Relaxed structures from a DFT study of interstitial Ni at the C core of the basal 30° Shockley partial in SiC (P63mc)

They can include metastable forms and reference structures, such as a clean host or a free molecule. Learned potentials proposed many of the starting structures, and made any amorphous part.

The defect in the dipole's cell (C448NiSi448, charge +1, net moment 1 μB), relaxed in r2SCAN:
897
Lattice="19.1785 -20.1684 -0.681 18.2296 20.1684 0.7312 0 0 12.3107" pbc="T T T"
C 20.716 -0.313 0.017
Si 20.821 -2.202 0.137
C 15.409 -0.334 0.088
C 17.263 -17.957 0.187
Si 20.829 -17.333 0.193
C 20.882 -15.442 0.248
C 20.9 -5.354 0.244
Si 19.108 -4.731 0.231
C 19.058 -2.835 0.16
C 24.435 -2.801 0.19
Si 15.495 -2.224 0.193
Si 26.208 -2.143 0.205
Si 11.965 0.194 0.188
C 15.548 -15.434 0.282
Si 19.11 -14.808 0.258
C 19.138 -12.913 0.29
C 24.495 -12.922 0.315
Si 15.584 -12.286 0.323
Si 20.923 -12.289 0.291
C 15.591 -10.403 0.323
C 20.931 -10.398 0.303
Si 17.369 -9.772 0.302
Si 22.713 -9.764 0.324
C 17.363 -7.879 0.285
C 22.707 -7.862 0.319
Si 15.583 -7.261 0.299
Si 20.919 -7.246 0.285
C 15.565 -5.377 0.272
Si 13.783 -4.757 0.311
Si 24.474 -4.7 0.281
C 13.745 -2.867 0.274
C 10.277 -0.458 0.332
C 13.803 -12.902 0.363
C 10.257 -10.388 0.427
C 26.286 -10.402 0.385
Si 12.036 -9.77 0.375
C 12.033 -7.888 0.356
Si 10.254 -7.275 0.415
Si 26.285 -7.216 0.393
C 10.252 -5.401 0.422
C 26.281 -5.301 0.36
Si 10.242 -2.295 0.396
Si 28.07 -9.77 0.451
C 28.067 -7.856 0.475
Si 8.478 -4.777 0.501
Si 29.895 -4.702 0.539
C 31.671 -5.35 0.592
C 8.482 -2.902 0.551
C 29.936 -2.801 0.595
Si 4.998 -2.221 0.649
C 3.216 -2.844 0.663
Si 31.752 -2.193 0.682
C 5.073 -0.326 0.745
Si 8.643 0.269 0.711
C 31.874 -0.297 0.826
Si 3.322 0.312 0.772
Si 35.415 0.321 0.83
Si 30.144 0.348 0.898
C 3.417 2.203 0.873
C 8.796 2.157 1.032
C 30.2 2.244 1.02
Si 7.017 2.805 0.954
Si 33.738 2.848 0.956
C 7.074 4.699 0.999
Si 5.291 5.345 0.966
Si 7.107 7.863 1.043
Si 28.482 2.977 1.141
Si 10.701 5.304 1.134
Si 32.017 5.379 1.066
C 10.691 7.215 1.127
C 28.489 4.829 1.163
Si 26.709 5.427 1.243
C 26.708 7.3 1.233
Si 12.474 7.853 1.206
Si 28.487 7.91 1.172
C 12.464 9.754 1.215
Si 24.926 10.404 1.228
C 24.928 12.284 1.222
Si 12.472 12.921 1.246
C 25.002 2.253 1.323
C 12.497 4.672 1.257
C 23.184 4.754 1.326
Si 16.079 5.348 1.328
Si 21.404 5.375 1.345
C 16.054 7.244 1.283
C 21.385 7.266 1.311
Si 17.829 7.876 1.305
Si 23.153 7.901 1.286
C 17.818 9.765 1.292
C 23.15 9.778 1.267
Si 14.249 10.388 1.261
Si 19.596 10.4 1.292
C 14.252 12.29 1.28
C 19.602 12.292 1.299
Si 17.826 12.914 1.307
Si 23.158 12.911 1.269
C 17.849 14.804 1.337
C 23.173 14.793 1.299
Si 16.079 15.437 1.335
Si 21.408 15.432 1.335
C 14.35 2.183 1.428
C 19.714 2.215 1.433
Si 12.521 2.769 1.367
Si 17.923 2.836 1.43
Si 23.225 2.869 1.378
C 17.869 4.725 1.36
C 16.126 17.334 1.394
Si 17.918 17.963 1.413
C 23.352 -0.298 1.537
Si 19.818 0.32 1.541
Si 25.075 0.356 1.451
C 17.993 19.859 1.49
C 18.074 -0.323 1.579
Si 14.519 0.291 1.629
C 19.923 -17.959 1.717
Si 18.162 -17.328 1.735
C 16.403 -2.849 1.732
C 21.736 -2.824 1.698
Si 18.158 -2.212 1.688
Si 23.503 -2.185 1.695
C 18.21 -15.439 1.791
Si 16.444 -14.804 1.821
Si 21.785 -14.813 1.798
C 21.814 -12.914 1.829
Si 18.25 -12.289 1.833
C 18.259 -10.402 1.839
Si 20.038 -9.768 1.839
C 14.697 -7.884 1.847
C 20.032 -7.872 1.826
Si 18.249 -7.254 1.817
C 18.23 -5.366 1.781
C 23.584 -5.336 1.822
Si 16.445 -4.742 1.793
Si 21.784 -4.72 1.777
C 27.207 -2.722 1.82
Si 12.856 -2.259 1.827
C 12.782 -0.378 1.766
C 16.468 -12.912 1.853
Si 12.923 -12.272 1.913
Si 23.602 -12.292 1.852
C 12.927 -10.397 1.905
C 23.608 -10.395 1.87
Si 14.703 -9.771 1.866
Si 25.392 -9.761 1.915
C 25.388 -7.849 1.921
Si 12.917 -7.269 1.884
Si 23.598 -7.233 1.862
C 12.903 -5.387 1.869
Si 27.192 -4.66 1.904
Si 9.364 -9.77 1.974
C 9.363 -7.895 1.96
Si 7.588 -7.273 2.022
Si 28.966 -7.228 2.032
C 7.595 -5.4 2.046
C 28.975 -5.319 2.047
Si 11.123 -4.766 1.952
C 11.092 -2.86 1.972
Si 5.835 -4.749 2.106
Si 7.648 -2.251 2.128
Si 29.051 -2.164 2.135
Si 32.581 -4.725 2.155
C 5.865 -2.857 2.167
C 32.628 -2.826 2.22
Si 2.343 -2.209 2.213
C 7.753 -0.356 2.244
Si 34.429 -2.203 2.26
C 2.412 -0.314 2.289
Si 0.66 0.318 2.311
Si 5.987 0.293 2.296
C 29.274 -0.293 2.442
C 34.515 -0.307 2.358
Si 32.764 0.33 2.391
Si 27.639 0.552 2.355
Si 4.326 2.824 2.434
C 6.098 2.182 2.455
C 32.843 2.22 2.489
C 4.384 4.717 2.489
Si 9.77 2.735 2.636
Si 31.097 2.867 2.558
C 9.79 4.651 2.632
C 31.123 4.752 2.611
Si 7.995 5.313 2.563
C 8.006 7.224 2.586
C 27.622 2.37 2.707
Si 29.371 5.423 2.692
C 29.375 7.296 2.704
Si 9.791 7.85 2.655
C 9.786 9.756 2.68
Si 11.569 10.391 2.745
Si 25.854 2.925 2.828
C 25.828 4.793 2.801
Si 13.398 5.324 2.799
Si 24.054 5.402 2.848
C 13.376 7.228 2.759
C 24.044 7.284 2.823
Si 15.155 7.864 2.81
Si 20.494 7.886 2.847
Si 25.817 7.908 2.778
C 15.143 9.758 2.806
C 20.486 9.771 2.83
C 25.815 9.78 2.759
Si 16.925 10.393 2.828
Si 22.261 10.405 2.81
C 11.569 12.3 2.77
C 16.93 12.29 2.841
C 22.266 12.291 2.811
Si 15.152 12.913 2.828
Si 20.494 12.915 2.838
C 11.603 2.123 2.898
C 22.365 2.23 2.937
C 15.196 4.712 2.869
C 20.531 4.736 2.896
Si 18.748 5.362 2.891
C 18.723 7.255 2.851
C 15.176 14.807 2.858
C 20.513 14.802 2.868
Si 18.746 15.435 2.885
C 18.789 17.33 2.941
C 26.066 -0.246 3.011
C 17.049 2.205 2.979
Si 15.247 2.824 2.953
Si 20.582 2.849 2.957
C 20.718 -0.312 3.102
Si 17.18 0.309 3.102
Si 22.459 0.337 3.056
C 19.061 -2.836 3.241
Si 20.823 -2.201 3.217
C 15.45 -0.34 3.152
C 17.264 -17.957 3.264
Si 20.825 -17.332 3.271
C 20.88 -15.441 3.326
Si 19.109 -14.808 3.336
C 15.573 -5.382 3.348
C 20.901 -5.354 3.323
Si 19.109 -4.731 3.309
C 13.767 -2.883 3.344
C 24.453 -2.788 3.266
Si 15.512 -2.229 3.265
Si 26.237 -2.125 3.286
Si 11.804 0.241 3.299
C 15.549 -15.434 3.359
C 13.804 -12.903 3.44
C 19.137 -12.913 3.367
C 24.497 -12.923 3.392
Si 15.585 -12.287 3.4
Si 20.922 -12.289 3.369
C 15.593 -10.405 3.399
C 20.931 -10.398 3.381
Si 17.37 -9.773 3.379
Si 22.713 -9.764 3.403
C 12.034 -7.895 3.433
C 17.366 -7.882 3.361
C 22.707 -7.863 3.397
Si 15.587 -7.265 3.376
Si 20.919 -7.246 3.364
C 26.284 -5.301 3.435
Si 13.793 -4.769 3.388
Si 24.48 -4.694 3.357
C 10.256 -10.389 3.505
C 26.287 -10.404 3.463
Si 12.037 -9.774 3.451
Si 28.07 -9.77 3.528
Si 10.252 -7.288 3.486
Si 26.285 -7.216 3.469
C 10.248 -5.422 3.494
C 28.067 -7.856 3.552
Si 8.476 -4.79 3.584
Si 29.895 -4.707 3.62
C 8.474 -2.916 3.646
Si 10.235 -2.324 3.598
C 31.671 -5.352 3.671
C 3.21 -2.845 3.737
C 29.935 -2.806 3.683
Si 4.988 -2.221 3.721
Si 31.75 -2.191 3.766
C 5.053 -0.326 3.802
Si 3.308 0.312 3.838
C 31.863 -0.295 3.922
Si 8.582 0.26 3.854
Si 35.417 0.321 3.909
Si 30.121 0.357 3.979
C 3.412 2.203 3.951
Si 7.025 2.802 4.028
Si 33.739 2.848 4.033
Si 5.293 5.343 4.044
C 8.805 2.138 4.096
C 30.209 2.241 4.104
C 7.077 4.696 4.078
Si 32.019 5.379 4.143
Si 7.109 7.859 4.12
C 10.218 -0.51 4.154
Si 28.489 2.937 4.22
C 28.486 4.803 4.247
Si 10.7 5.297 4.201
C 10.691 7.212 4.202
C 12.505 4.685 4.328
Si 26.711 5.42 4.32
C 26.709 7.295 4.311
Si 12.474 7.852 4.282
Si 28.486 7.91 4.251
C 12.465 9.753 4.292
C 23.149 9.777 4.344
Si 14.249 10.388 4.338
Si 24.926 10.403 4.305
C 24.928 12.282 4.299
Si 12.473 12.919 4.323
Si 23.157 12.91 4.345
C 25.006 2.266 4.398
Si 12.541 2.79 4.424
C 17.869 4.726 4.438
C 23.185 4.755 4.403
Si 16.08 5.349 4.406
Si 21.405 5.376 4.423
C 16.054 7.245 4.361
C 21.385 7.266 4.389
Si 17.829 7.876 4.382
Si 23.153 7.9 4.363
C 17.818 9.765 4.37
Si 19.596 10.399 4.37
C 14.252 12.29 4.358
C 19.602 12.292 4.376
Si 17.826 12.914 4.385
C 17.849 14.804 4.414
C 23.17 14.792 4.373
Si 16.079 15.436 4.413
Si 21.406 15.431 4.411
Si 25.123 0.382 4.51
C 14.365 2.187 4.494
C 19.714 2.215 4.511
Si 17.924 2.837 4.508
Si 23.225 2.871 4.453
C 16.126 17.332 4.472
Si 17.917 17.963 4.49
C 23.386 -0.289 4.608
Si 19.817 0.32 4.623
C 17.992 19.858 4.568
C 12.861 -0.374 4.747
C 18.072 -0.322 4.662
Si 14.554 0.292 4.663
C 19.922 -17.96 4.796
Si 18.161 -17.328 4.814
C 16.404 -2.849 4.813
C 21.744 -2.82 4.775
Si 18.159 -2.212 4.768
Si 23.513 -2.179 4.769
C 18.21 -15.439 4.869
Si 16.444 -14.803 4.899
Si 21.784 -14.811 4.875
C 16.468 -12.912 4.931
C 21.814 -12.913 4.906
Si 18.25 -12.289 4.911
Si 23.603 -12.295 4.929
C 18.259 -10.402 4.917
C 23.609 -10.397 4.948
Si 14.708 -9.778 4.944
Si 20.038 -9.769 4.917
C 14.708 -7.897 4.924
C 20.032 -7.873 4.904
Si 18.249 -7.255 4.895
Si 23.599 -7.233 4.939
C 12.932 -5.426 4.944
C 18.231 -5.367 4.86
C 23.587 -5.335 4.896
Si 16.446 -4.743 4.872
Si 21.787 -4.719 4.854
C 27.199 -2.732 4.903
Si 12.884 -2.27 4.881
Si 12.924 -12.273 4.99
C 12.928 -10.398 4.983
Si 25.393 -9.762 4.992
C 9.363 -7.894 5.04
C 25.389 -7.849 4.998
Si 12.931 -7.291 4.961
Si 11.157 -4.842 5.017
Si 27.189 -4.666 4.982
C 11.174 -3.013 5.019
Si 9.364 -9.77 5.053
Si 7.587 -7.276 5.101
Si 28.965 -7.231 5.11
C 7.588 -5.405 5.125
C 28.973 -5.323 5.126
Si 5.826 -4.756 5.183
Si 32.582 -4.727 5.232
C 5.838 -2.869 5.242
Si 7.6 -2.252 5.199
Si 29.024 -2.166 5.209
C 32.632 -2.829 5.297
Si 2.342 -2.21 5.291
Si 34.431 -2.203 5.338
C 7.605 -0.359 5.301
C 2.411 -0.314 5.366
C 34.521 -0.307 5.436
Si 0.658 0.318 5.389
Si 5.914 0.299 5.37
C 29.169 -0.268 5.486
Si 32.774 0.332 5.462
C 6.09 2.186 5.528
Si 4.323 2.831 5.511
C 32.847 2.22 5.568
Si 31.104 2.87 5.633
C 4.382 4.72 5.566
Si 8 5.308 5.638
Si 9.798 2.734 5.689
C 9.797 4.65 5.705
C 31.125 4.753 5.689
C 8.007 7.221 5.663
Si 9.792 7.848 5.731
C 27.597 2.361 5.784
Si 29.373 5.424 5.764
C 13.376 7.23 5.837
C 29.375 7.296 5.779
C 9.786 9.755 5.757
C 25.815 9.779 5.837
Si 11.569 10.39 5.822
C 11.569 12.299 5.848
C 10.247 -0.52 5.911
Si 25.832 2.935 5.91
C 15.195 4.713 5.946
C 25.825 4.796 5.882
Si 13.398 5.328 5.876
Si 24.05 5.404 5.926
C 18.722 7.255 5.929
C 24.043 7.284 5.901
Si 15.155 7.865 5.888
Si 20.494 7.886 5.925
Si 25.816 7.908 5.855
C 15.144 9.758 5.884
C 20.486 9.771 5.908
Si 16.925 10.393 5.906
Si 22.261 10.404 5.887
C 16.931 12.29 5.919
C 22.266 12.291 5.888
Si 15.153 12.913 5.906
Si 20.494 12.915 5.916
C 15.176 14.806 5.936
C 20.513 14.801 5.946
Si 27.618 0.552 6.002
C 11.644 2.151 5.953
C 22.366 2.231 6.014
Si 15.247 2.823 6.027
Si 20.581 2.849 6.034
C 20.531 4.737 5.974
Si 18.747 5.362 5.969
Si 18.746 15.435 5.963
C 18.788 17.329 6.02
C 25.994 -0.277 6.101
Si 22.467 0.338 6.128
C 17.047 2.205 6.057
C 15.429 -0.335 6.231
C 20.724 -0.312 6.176
Si 11.882 0.259 6.187
Si 17.169 0.31 6.184
C 17.264 -17.957 6.344
Si 20.825 -17.331 6.348
C 19.064 -2.835 6.319
C 24.443 -2.797 6.347
Si 15.508 -2.225 6.345
Si 20.826 -2.201 6.294
C 15.549 -15.434 6.438
C 20.88 -15.441 6.403
Si 19.109 -14.807 6.413
C 19.138 -12.913 6.445
Si 20.923 -12.29 6.447
C 17.365 -7.881 6.44
Si 20.92 -7.246 6.441
C 15.571 -5.381 6.426
C 20.902 -5.354 6.4
Si 19.11 -4.731 6.387
Si 24.476 -4.7 6.436
C 13.762 -2.875 6.422
Si 26.221 -2.156 6.37
C 13.804 -12.903 6.519
C 24.499 -12.927 6.469
Si 15.585 -12.287 6.479
C 15.592 -10.405 6.48
C 20.931 -10.398 6.458
C 26.287 -10.404 6.54
Si 12.036 -9.775 6.531
Si 17.37 -9.773 6.458
Si 22.713 -9.764 6.48
C 12.033 -7.896 6.511
C 22.708 -7.862 6.474
Si 15.586 -7.264 6.454
Si 26.285 -7.218 6.547
C 26.282 -5.302 6.515
Si 13.791 -4.765 6.463
Si 10.256 -2.327 6.491
C 10.256 -10.39 6.583
Si 28.07 -9.771 6.606
C 28.067 -7.857 6.631
Si 10.252 -7.289 6.571
C 10.249 -5.422 6.572
C 31.671 -5.351 6.748
Si 8.479 -4.786 6.65
Si 29.894 -4.706 6.694
C 8.486 -2.909 6.689
C 3.206 -2.847 6.817
C 29.934 -2.801 6.75
Si 4.982 -2.224 6.801
Si 31.751 -2.197 6.838
Si 8.653 0.237 6.753
C 5.031 -0.33 6.888
Si 3.297 0.312 6.923
C 31.868 -0.298 6.982
Si 35.415 0.321 6.989
Si 30.146 0.359 7.047
C 3.41 2.203 7.027
C 8.842 2.108 7.144
Si 7.041 2.783 7.095
Si 33.739 2.848 7.113
Si 5.299 5.337 7.12
C 30.205 2.245 7.175
C 7.087 4.682 7.152
Si 32.018 5.379 7.223
Si 7.11 7.858 7.196
Si 28.493 2.971 7.3
C 28.486 4.819 7.32
Si 10.701 5.299 7.275
C 10.691 7.213 7.279
Si 28.486 7.909 7.329
C 12.504 4.692 7.407
Si 26.707 5.425 7.4
C 16.053 7.245 7.439
C 26.708 7.298 7.389
Si 12.474 7.852 7.36
Si 23.153 7.9 7.441
C 12.465 9.753 7.37
C 17.818 9.765 7.448
C 23.149 9.777 7.422
Si 14.249 10.388 7.416
Si 19.596 10.399 7.448
Si 24.925 10.402 7.384
C 14.252 12.29 7.435
C 24.927 12.281 7.379
Si 12.472 12.919 7.401
Si 23.156 12.909 7.424
C 24.997 2.259 7.48
Si 12.543 2.799 7.493
Si 23.217 2.872 7.534
C 17.868 4.726 7.516
C 23.183 4.755 7.482
Si 16.079 5.349 7.484
Si 21.403 5.376 7.501
C 21.384 7.266 7.467
Si 17.828 7.876 7.46
C 19.602 12.292 7.455
Si 17.826 12.914 7.462
C 17.849 14.804 7.493
C 23.168 14.789 7.453
Si 16.079 15.436 7.491
Si 21.404 15.429 7.49
Si 25.073 0.371 7.616
C 14.357 2.19 7.572
C 19.713 2.216 7.588
Si 17.922 2.837 7.585
C 16.126 17.333 7.551
Si 17.917 17.962 7.57
C 17.992 19.858 7.649
C 18.07 -0.322 7.735
C 23.359 -0.297 7.695
Si 14.497 0.295 7.733
Si 19.815 0.321 7.697
Si 18.157 -2.212 7.844
C 12.746 -0.363 7.786
C 19.923 -17.959 7.874
Si 18.163 -17.328 7.892
C 18.211 -15.439 7.947
C 18.23 -5.366 7.937
Si 16.445 -4.741 7.949
Si 21.785 -4.72 7.933
C 16.402 -2.848 7.889
C 21.739 -2.822 7.855
Si 12.848 -2.25 7.945
Si 23.506 -2.186 7.852
Si 16.445 -14.803 7.977
Si 21.787 -14.814 7.952
C 16.469 -12.912 8.009
C 21.815 -12.915 7.983
Si 18.25 -12.289 7.989
Si 23.604 -12.295 8.006
C 18.259 -10.402 7.995
C 23.609 -10.397 8.025
Si 14.703 -9.772 8.022
Si 20.038 -9.768 7.994
C 14.698 -7.884 8.002
C 20.032 -7.872 7.981
Si 12.917 -7.27 8.037
Si 18.249 -7.254 7.973
Si 23.598 -7.233 8.017
C 12.904 -5.39 8.018
C 23.585 -5.335 7.977
C 27.202 -2.731 7.98
Si 12.923 -12.272 8.069
C 12.927 -10.397 8.062
Si 9.364 -9.77 8.132
Si 25.392 -9.762 8.069
C 9.362 -7.895 8.119
C 25.388 -7.849 8.076
Si 11.125 -4.771 8.086
Si 27.189 -4.668 8.062
C 11.095 -2.87 8.076
Si 7.588 -7.273 8.178
Si 28.966 -7.23 8.187
C 7.594 -5.399 8.199
C 28.975 -5.32 8.203
Si 5.831 -4.754 8.258
Si 32.58 -4.725 8.311
C 5.857 -2.865 8.313
Si 7.636 -2.265 8.259
Si 29.037 -2.177 8.285
C 7.708 -0.377 8.298
C 32.626 -2.825 8.376
Si 2.342 -2.21 8.37
Si 34.428 -2.203 8.416
C 2.41 -0.314 8.45
Si 5.965 0.286 8.411
C 34.51 -0.307 8.515
Si 0.659 0.318 8.47
Si 32.759 0.332 8.548
C 29.227 -0.287 8.564
Si 27.61 0.551 8.646
C 6.104 2.174 8.596
C 32.842 2.22 8.646
Si 4.33 2.822 8.583
C 4.387 4.715 8.642
Si 31.098 2.869 8.718
Si 7.999 5.307 8.714
C 8.006 7.22 8.741
Si 9.786 2.731 8.751
C 9.794 4.649 8.778
C 31.123 4.752 8.767
Si 29.37 5.422 8.849
Si 9.791 7.848 8.807
C 9.786 9.755 8.834
C 27.608 2.36 8.856
C 13.376 7.232 8.916
C 29.374 7.295 8.858
Si 25.816 7.909 8.934
C 25.815 9.78 8.915
Si 11.569 10.39 8.9
C 11.569 12.299 8.925
C 11.634 2.155 9.03
Si 25.836 2.93 8.991
C 15.193 4.712 9.024
C 25.826 4.794 8.958
Si 13.398 5.33 8.954
Si 18.746 5.362 9.048
Si 24.05 5.403 9.005
C 18.722 7.255 9.007
C 24.043 7.284 8.978
Si 15.155 7.865 8.966
Si 20.493 7.887 9.003
C 15.144 9.759 8.961
C 20.485 9.771 8.986
Si 16.925 10.394 8.984
Si 22.261 10.404 8.966
C 16.93 12.291 8.997
C 22.266 12.291 8.967
Si 15.152 12.913 8.984
Si 20.494 12.915 8.994
C 15.175 14.807 9.014
C 20.513 14.801 9.025
Si 18.746 15.435 9.041
C 17.044 2.205 9.134
C 22.36 2.231 9.092
Si 15.245 2.821 9.105
Si 20.577 2.85 9.113
C 20.529 4.737 9.052
C 18.789 17.329 9.098
C 26.05 -0.254 9.177
Si 17.157 0.309 9.25
Si 22.449 0.337 9.213
C 15.412 -0.335 9.289
C 20.709 -0.313 9.254
Si 11.851 0.25 9.299
C 17.264 -17.957 9.42
Si 20.83 -17.333 9.425
C 19.057 -2.835 9.397
C 24.45 -2.79 9.424
Si 15.495 -2.224 9.414
Si 20.819 -2.201 9.373
C 15.549 -15.434 9.515
C 20.883 -15.442 9.48
Si 19.11 -14.809 9.491
C 19.138 -12.914 9.523
C 24.497 -12.925 9.547
Si 20.923 -12.29 9.524
C 20.931 -10.398 9.536
Si 17.369 -9.771 9.535
C 17.363 -7.879 9.517
Si 15.583 -7.261 9.531
Si 20.919 -7.246 9.519
C 15.565 -5.377 9.502
C 20.899 -5.354 9.479
Si 13.784 -4.758 9.537
Si 19.107 -4.731 9.465
Si 24.479 -4.696 9.514
C 13.745 -2.869 9.484
Si 26.234 -2.139 9.452
C 13.804 -12.902 9.596
Si 15.585 -12.286 9.556
C 15.592 -10.403 9.556
C 26.286 -10.403 9.617
Si 12.036 -9.77 9.607
Si 22.713 -9.765 9.557
C 12.033 -7.889 9.588
C 22.706 -7.863 9.552
Si 10.254 -7.276 9.642
Si 26.285 -7.218 9.625
C 10.251 -5.402 9.645
C 26.283 -5.303 9.592
C 10.256 -10.387 9.661
Si 28.07 -9.771 9.683
C 28.067 -7.857 9.708
Si 8.476 -4.779 9.735
Si 10.235 -2.302 9.681
C 10.211 -0.471 9.68
C 31.669 -5.349 9.826
Si 29.892 -4.703 9.776
C 8.474 -2.906 9.786
C 29.928 -2.796 9.837
C 3.215 -2.845 9.892
Si 4.997 -2.224 9.875
Si 31.743 -2.191 9.92
Si 8.541 0.219 9.877
C 5.076 -0.328 9.953
Si 3.322 0.311 9.994
C 31.841 -0.293 10.07
Si 35.417 0.322 10.065
C 3.42 2.201 10.103
Si 30.096 0.366 10.153
C 8.804 2.132 10.204
Si 7.022 2.792 10.174
Si 33.739 2.849 10.19
C 7.08 4.69 10.23
Si 5.294 5.341 10.197
C 30.199 2.246 10.256
Si 10.701 5.301 10.347
Si 32.019 5.379 10.3
Si 7.107 7.861 10.272
Si 28.476 2.938 10.391
C 28.482 4.803 10.398
C 10.69 7.213 10.356
Si 12.474 7.852 10.439
Si 28.486 7.912 10.406
C 12.464 9.753 10.449
C 12.503 4.691 10.487
Si 26.709 5.422 10.479
C 16.052 7.244 10.517
C 21.384 7.266 10.544
C 26.708 7.297 10.466
Si 17.828 7.876 10.538
Si 23.153 7.901 10.519
C 17.817 9.765 10.525
C 23.15 9.778 10.499
Si 14.248 10.388 10.494
Si 19.596 10.399 10.526
Si 24.926 10.404 10.461
C 14.251 12.291 10.513
C 19.602 12.292 10.533
C 24.929 12.284 10.456
Si 12.471 12.921 10.479
Si 17.826 12.914 10.54
Si 23.157 12.91 10.501
C 23.172 14.792 10.53
C 24.997 2.262 10.554
Si 12.547 2.801 10.573
Si 23.22 2.871 10.61
C 17.866 4.724 10.594
C 23.182 4.756 10.559
Si 16.077 5.347 10.562
Si 21.403 5.377 10.578
C 17.849 14.804 10.571
Si 16.079 15.436 10.568
Si 21.408 15.431 10.567
C 16.127 17.333 10.628
Si 17.918 17.963 10.647
Si 25.099 0.374 10.681
C 14.36 2.186 10.652
C 19.709 2.215 10.667
Si 17.918 2.835 10.664
C 17.993 19.858 10.727
C 18.053 -0.322 10.814
C 23.364 -0.29 10.754
Si 14.528 0.287 10.821
Si 19.804 0.319 10.775
C 21.738 -2.822 10.929
Si 18.148 -2.211 10.922
Si 23.505 -2.178 10.925
C 12.825 -0.383 10.909
C 19.926 -17.96 10.951
Si 18.164 -17.329 10.968
C 18.211 -15.44 11.024
Si 21.785 -14.812 11.03
C 18.225 -5.365 11.015
Si 16.438 -4.739 11.026
Si 21.785 -4.719 11.01
C 16.389 -2.844 10.966
Si 12.866 -2.26 11.032
Si 16.445 -14.803 11.055
C 16.468 -12.912 11.086
C 21.814 -12.914 11.061
Si 12.923 -12.27 11.145
Si 18.25 -12.289 11.067
Si 23.602 -12.293 11.084
C 12.927 -10.394 11.139
C 18.259 -10.401 11.073
C 23.608 -10.396 11.102
Si 14.705 -9.772 11.099
Si 20.038 -9.768 11.072
Si 25.392 -9.762 11.147
C 14.701 -7.888 11.08
C 20.031 -7.872 11.059
Si 12.924 -7.274 11.116
Si 18.247 -7.253 11.05
Si 23.598 -7.234 11.094
C 12.917 -5.401 11.099
C 23.584 -5.336 11.052
Si 27.188 -4.666 11.14
C 27.196 -2.735 11.058
Ni 10.379 0.795 11.129
Si 9.366 -9.764 11.208
C 9.366 -7.885 11.195
C 25.388 -7.849 11.154
Si 11.142 -4.796 11.173
C 11.135 -2.94 11.175
Si 7.589 -7.271 11.256
Si 28.965 -7.229 11.265
C 7.593 -5.399 11.28
C 28.973 -5.321 11.281
Si 5.83 -4.752 11.338
Si 32.581 -4.725 11.387
C 5.85 -2.866 11.397
C 32.63 -2.827 11.45
Si 2.35 -2.209 11.447
Si 7.62 -2.248 11.357
Si 29.019 -2.152 11.372
Si 34.43 -2.203 11.492
C 7.67 -0.361 11.452
C 2.428 -0.314 11.524
Si 0.668 0.317 11.546
Si 5.955 0.292 11.523
C 34.515 -0.306 11.587
Si 32.766 0.333 11.617
C 29.153 -0.26 11.654
C 6.1 2.184 11.684
C 32.842 2.221 11.721
Si 4.329 2.827 11.664
C 4.384 4.719 11.721
Si 31.097 2.869 11.792
C 31.123 4.753 11.843
Si 7.983 5.324 11.793
C 8.003 7.229 11.818
C 27.589 2.373 11.933
Si 9.73 2.814 11.898
C 9.787 4.685 11.863
Si 29.371 5.425 11.919
C 29.375 7.298 11.932
Si 9.791 7.849 11.886
C 9.786 9.755 11.912
C 25.821 4.8 12.036
Si 13.394 5.324 12.037
C 13.374 7.227 11.996
Si 15.154 7.864 12.044
Si 25.817 7.91 12.011
C 15.143 9.758 12.039
C 25.817 9.783 11.992
Si 11.569 10.39 11.978
Si 22.262 10.405 12.043
C 11.569 12.299 12.003
C 22.267 12.292 12.044
C 11.635 2.148 12.117
Si 25.835 2.935 12.062
C 15.191 4.71 12.104
C 20.531 4.736 12.129
Si 18.747 5.361 12.124
Si 24.049 5.406 12.082
C 18.722 7.255 12.084
C 24.042 7.287 12.056
Si 20.494 7.886 12.08
C 20.486 9.771 12.063
Si 16.925 10.393 12.062
C 16.93 12.29 12.074
Si 15.152 12.913 12.062
Si 20.494 12.916 12.072
C 15.176 14.807 12.091
C 20.515 14.802 12.102
Si 18.748 15.436 12.119
C 25.951 -0.286 12.217
C 17.042 2.204 12.216
C 22.364 2.23 12.17
Si 15.239 2.818 12.189
Si 20.581 2.849 12.19
C 18.793 17.331 12.175
Si 17.157 0.309 12.342
Si 22.459 0.336 12.281
Si 27.588 0.556 12.294
